Relaxed crystal structures

Zn3InAlSe6 (R3), relaxed in r2SCAN+rVV10:
{"group": "R3", "cell": {"a": 6.89, "c": 19.522}, "sites": [["Zn", "9b", 0.0061, 0.3109, 0], ["In", "3a", 0, 0, 0.5004], ["Al", "3a", 0, 0, 0.1647], ["Se", "3a", 0, 0, 0.2904], ["Se", "3a", 0, 0, 0.6331], ["Se", "3a", 0, 0, 0.9451], ["Se", "9b", 0.0075, 0.3601, 0.4586]]}

CdZn4Se4S (R3m), relaxed in r2SCAN+rVV10:
{"group": "R3m", "cell": {"a": 4.014, "c": 49.297}, "sites": [["Cd", "3a", 0, 0, 0], ["Zn", "3a", 0, 0, 0.4031], ["Zn", "3a", 0, 0, 0.8022], ["Zn", "3a", 0, 0, 0.2014], ["Zn", "3a", 0, 0, 0.6004], ["Se", "3a", 0, 0, 0.0534], ["Se", "3a", 0, 0, 0.4526], ["Se", "3a", 0, 0, 0.8517], ["Se", "3a", 0, 0, 0.2508], ["S", "3a", 0, 0, 0.6474]]}

Cu2ZnSiSe3S (P1), relaxed in r2SCAN+rVV10:
{"group": "P1", "cell": {"a": 5.464, "b": 5.455, "c": 6.634, "alpha": 65.53, "beta": 65.6, "gamma": 90.31}, "sites": [["Cu", "1a", 0.005, 0.005, 0.011], ["Cu", "1a", 0.7722, 0.2385, 0.483], ["Zn", "1a", 0.2451, 0.7578, 0.4921], ["Si", "1a", 0.4916, 0.489, 0.002], ["S", "1a", 0.1431, 0.1426, 0.2358], ["Se", "1a", 0.6214, 0.6095, 0.2432], ["Se", "1a", 0.3808, 0.8643, 0.7577], ["Se", "1a", 0.8566, 0.3692, 0.7563]]}
